Relaxed surfaces of MgCa5Li8Si4N12 (P2/m)

Miller indices refer to the conventional cell with roughly a = 5.9 Å, b = 9.9 Å, c = 5.6 Å, beta = 93.5°. A slab's termination, or an adsorbate's site, needn't be the most stable one. Unless it was free, the lattice is the bulk crystal's, which may come from another functional.

A (20-1) slab (20 Ca, 32 Li, 4 Mg, 48 N and 16 Si atoms), relaxed in r2SCAN with the first 60 atoms held:
120
Lattice="9.8683 0 0 0 12.3994 0 0 0 24.7094" pbc="T T F"
Li 1.673 2.247 10.187
Li 8.195 2.247 10.187
Li 3.202 8.44 10.242
Li 6.667 8.44 10.242
Si 4.934 2.305 10.268
Si 0 8.54 10.273
N 3.469 3.167 10.701
N 6.399 3.167 10.701
N 1.403 9.471 10.723
N 8.465 9.471 10.723
N 0 6.827 10.843
N 4.934 0.61 10.862
Ca 1.731 4.962 11.016
Ca 4.934 4.962 11.016
Ca 8.138 4.962 11.016
Mg 0 11.162 11.016
Ca 3.154 11.162 11.016
Ca 6.714 11.162 11.016
N 0 3.098 11.19
N 4.934 9.315 11.17
N 1.403 0.454 11.31
N 8.465 0.454 11.31
N 3.469 6.758 11.331
N 6.399 6.758 11.331
Si 0 1.385 11.76
Li 3.202 1.485 11.791
Li 6.667 1.485 11.791
Si 4.934 7.62 11.765
Li 1.673 7.678 11.846
Li 8.195 7.678 11.846
Li 3.202 3.482 12.918
Li 6.667 3.482 12.918
Si 0 3.582 12.949
Li 1.673 9.688 12.864
Si 4.934 9.747 12.945
Li 8.195 9.688 12.864
N 1.403 4.513 13.4
N 8.465 4.513 13.4
N 3.469 10.608 13.378
N 6.399 10.608 13.378
N 0 1.869 13.519
N 4.934 8.052 13.539
Ca 1.731 0.004 13.693
Ca 4.934 0.004 13.693
Ca 8.138 0.004 13.693
Mg 0 6.204 13.693
Ca 3.154 6.204 13.693
Ca 6.714 6.204 13.693
N 4.934 4.357 13.847
N 0 10.539 13.867
N 3.469 1.8 14.008
N 6.399 1.8 14.008
N 1.403 7.895 13.986
N 8.465 7.895 13.986
Si 4.934 2.662 14.441
Si 0 8.827 14.437
Li 1.673 2.72 14.523
Li 8.195 2.72 14.523
Li 3.202 8.926 14.468
Li 6.667 8.926 14.468
Li 1.803 7.109 7.606
Li 8.066 7.109 7.606
Li 3.105 0.986 7.674
Li 6.763 0.986 7.674
Si 0 1.099 7.996
Si 4.934 7.19 8.029
Ca 4.934 9.969 7.977
N 1.419 2.022 8.128
N 8.45 2.022 8.128
N 3.473 8.073 8.083
N 6.395 8.073 8.083
Ca 3.176 3.757 8.278
Ca 6.693 3.757 8.278
Ca 1.707 9.978 8.3
Ca 8.161 9.978 8.3
N 0 11.828 8.341
Mg 0 3.744 8.37
N 4.934 5.545 8.441
N 4.934 1.852 8.497
N 0 8.051 8.499
N 1.407 5.4 8.676
N 8.462 5.4 8.676
N 3.475 11.683 8.67
N 6.394 11.683 8.67
Si 4.934 0.153 9.097
Si 0 6.339 9.089
Li 1.726 0.186 9.281
Li 8.142 0.186 9.281
Li 3.137 6.388 9.271
Li 6.731 6.388 9.271
Li 1.726 4.781 15.429
Li 8.142 4.781 15.429
Li 3.137 10.978 15.439
Li 6.731 10.978 15.439
Si 4.934 4.814 15.612
Si 0 11.027 15.621
N 3.475 5.683 16.04
N 6.394 5.683 16.04
N 1.407 11.966 16.034
N 8.462 11.966 16.034
N 4.934 3.115 16.213
N 0 9.315 16.211
Mg 0 1.223 16.34
N 4.934 11.821 16.268
Ca 3.176 1.21 16.432
Ca 6.693 1.21 16.432
N 0 5.538 16.368
Ca 1.707 7.388 16.409
Ca 8.161 7.388 16.409
N 1.419 2.945 16.582
N 8.45 2.945 16.582
N 3.473 9.293 16.626
N 6.395 9.293 16.626
Si 0 3.868 16.714
Ca 4.934 7.397 16.733
Si 4.934 10.177 16.681
Li 3.105 3.981 17.035
Li 6.763 3.981 17.035
Li 1.803 10.257 17.104
Li 8.066 10.257 17.104
